Relaxed crystal structures

Li5OCl3 (P4/mmm), relaxed in r2SCAN:
{"group": "P4/mmm", "cell": {"a": 3.772, "c": 8.892}, "sites": [["O", "1a", 0, 0, 0], ["Li", "2f", 0, 0.5, 0], ["Li", "2g", 0, 0, 0.2149], ["Cl", "2h", 0.5, 0.5, 0.2205], ["Cl", "1b", 0, 0, 0.5], ["Li", "1d", 0.5, 0.5, 0.5]]}

Li5OCl3 (P4/mmm), relaxed in r2SCAN:
{"group": "P4/mmm", "cell": {"a": 3.771, "c": 17.771}, "sites": [["Li", "1a", 0, 0, 0], ["Cl", "1c", 0.5, 0.5, 0], ["O", "2g", 0, 0, 0.1097], ["Li", "4i", 0, 0.5, 0.1101], ["Li", "2g", 0, 0, 0.2172], ["Cl", "2h", 0.5, 0.5, 0.2203], ["Cl", "2g", 0, 0, 0.3599], ["Li", "2h", 0.5, 0.5, 0.3609], ["Li", "1b", 0, 0, 0.5], ["Cl", "1d", 0.5, 0.5, 0.5]]}

Li5OCl3 (Cmcm), no spin, relaxed in r2SCAN:
{"group": "Cmcm", "cell": {"a": 3.681, "b": 38.447, "c": 3.654}, "sites": [["O", "4c", 0, 0.0314, 0.25], ["Li", "4c", 0, 0.9808, 0.25], ["Li", "4c", 0.5, 0.0402, 0.25], ["Li", "4c", 0, 0.0827, 0.25], ["Cl", "4c", 0.5, 0.9143, 0.25], ["Cl", "4c", 0, 0.151, 0.25], ["Li", "4c", 0.5, 0.8481, 0.25], ["Li", "4c", 0, 0.2168, 0.25], ["Cl", "4c", 0.5, 0.7828, 0.25]]}

Li3ScCl6 (C2/m), relaxed in r2SCAN:
{"group": "C2/m", "cell": {"a": 6.4, "b": 10.992, "c": 6.283, "beta": 110.78}, "sites": [["Sc", "2a", 0, 0, 0], ["Li", "4h", 0, 0.1615, 0.5], ["Li", "2d", 0, 0.5, 0.5], ["Cl", "4i", 0.2348, 0, 0.7594], ["Cl", "8j", 0.2407, 0.1574, 0.2608]]}

LiCl (P63/mmc), no spin, relaxed in r2SCAN:
{"group": "P6_3/mmc", "cell": {"a": 3.578, "c": 12.443}, "sites": [["Li", "2a", 0, 0, 0], ["Li", "2d", "1/3", "2/3", 0.75], ["Cl", "4f", "1/3", "2/3", 0.1191]]}

Li5OCl3 (P4/nmm), no spin, relaxed in r2SCAN:
{"group": "P4/nmm", "origin": 2, "cell": {"a": 3.771, "c": 17.801}, "sites": [["Li", "2c", 0.25, 0.25, 0.0734], ["Cl", "2c", 0.25, 0.25, 0.9304], ["O", "2c", 0.25, 0.25, 0.1804], ["Li", "4f", 0.75, 0.25, 0.1803], ["Li", "2c", 0.25, 0.25, 0.2875], ["Cl", "2c", 0.25, 0.25, 0.7093], ["Cl", "2c", 0.25, 0.25, 0.4298], ["Li", "2c", 0.25, 0.25, 0.5687]]}

Li5OCl3 (P63/mcm), relaxed in r2SCAN:
{"group": "P6_3/mcm", "cell": {"a": 6.945, "c": 6.105}, "sites": [["O", "2b", 0, 0, 0], ["Li", "4d", "1/3", "2/3", 0], ["Li", "6g", 0.1844, 0, 0.25], ["Cl", "6g", 0.5638, 0, 0.25]]}
